Relaxed surfaces of CaTi4SiN3 (Cmcm)

Miller indices refer to the conventional cell with roughly a = 4.2 Å, b = 27.8 Å, c = 4.2 Å. A slab's termination, or an adsorbate's site, needn't be the most stable one. Unless it was free, the lattice is the bulk crystal's, which may come from another functional.

A (010) slab (2 Ca, 6 N, 2 Si and 8 Ti atoms), relaxed in RPBE:
18
Lattice="4.2471 0 0 0 4.233 0 0 0 26.5326" pbc="T T F"
Ca 0 1.058 7.554
Si 2.124 3.175 8.331
N 0 1.058 10.04
Ti 2.124 1.058 10.086
Ti 0 3.175 10.084
Ti 0 1.058 12.176
N 2.124 1.058 12.169
N 0 3.175 12.163
Ti 2.124 3.175 12.305
Ti 2.124 1.058 14.228
N 0 1.058 14.369
Ti 0 3.175 14.356
N 2.124 3.175 14.363
Ti 0 1.058 16.449
Ti 2.124 3.175 16.447
N 0 3.175 16.492
Si 2.124 1.058 18.202
Ca 0 3.175 18.978

A (010) slab with O added as an adsorbate (4 Ca, 12 N, 1 O, 4 Si and 16 Ti atoms), relaxed in RPBE with the first 26 atoms held:
37
Lattice="4.2471 4.233 0 -4.2471 4.233 0 0 0 26.5326" pbc="T T F"
Ca 0 1.058 6.304
Ca 0 5.291 6.304
Si -2.124 3.175 7.081
Si 2.124 3.175 7.081
N 0 1.058 8.79
Ti 0 3.175 8.834
Ti -2.124 5.291 8.836
N 0 5.291 8.79
Ti 2.124 5.291 8.836
Ti 0 7.408 8.834
Ti 0 1.058 10.926
N 0 3.175 10.913
N -2.124 5.291 10.919
Ti 0 5.291 10.926
N 2.124 5.291 10.919
N 0 7.408 10.913
Ti -2.124 3.175 11.055
Ti 2.124 3.175 11.055
Ti -2.124 5.291 12.978
Ti 2.124 5.291 12.978
N 0 1.058 13.119
N -2.124 3.175 13.113
Ti 0 3.175 13.106
N 2.124 3.175 13.113
N 0 5.291 13.119
Ti 0 7.408 13.106
Ti -0.019 1.058 15.242
Ti -2.125 3.183 15.217
N 0.008 3.179 15.222
Ti 2.122 3.167 15.217
Ti 0.04 5.291 15.174
N 0.008 7.403 15.222
Si -2.107 5.291 16.793
Si 2.154 5.291 16.971
Ca -0.13 3.374 17.796
Ca -0.13 7.209 17.796
O -1.373 5.291 18.367

A (010) slab with O added as an adsorbate (4 Ca, 12 N, 1 O, 4 Si and 16 Ti atoms), relaxed in RPBE with the first 26 atoms held:
37
Lattice="4.2471 4.233 0 -4.2471 4.233 0 0 0 26.5326" pbc="T T F"
Ca 0 1.058 6.304
Ca 0 5.291 6.304
Si -2.124 3.175 7.081
Si 2.124 3.175 7.081
N 0 1.058 8.79
Ti 0 3.175 8.834
Ti -2.124 5.291 8.836
N 0 5.291 8.79
Ti 2.124 5.291 8.836
Ti 0 7.408 8.834
Ti 0 1.058 10.926
N 0 3.175 10.913
N -2.124 5.291 10.919
Ti 0 5.291 10.926
N 2.124 5.291 10.919
N 0 7.408 10.913
Ti -2.124 3.175 11.055
Ti 2.124 3.175 11.055
Ti -2.124 5.291 12.978
Ti 2.124 5.291 12.978
N 0 1.058 13.119
N -2.124 3.175 13.113
Ti 0 3.175 13.106
N 2.124 3.175 13.113
N 0 5.291 13.119
Ti 0 7.408 13.106
Ti -0.014 1.058 15.216
Ti -2.124 3.166 15.214
N 0 3.175 15.223
Ti 2.124 3.184 15.214
Ti 0.014 5.291 15.216
N 0 7.408 15.223
Si -2.124 5.291 16.805
Si 2.124 5.291 17.02
Ca 0 3.175 17.792
Ca 0 7.408 17.792
O -2.124 5.291 18.488
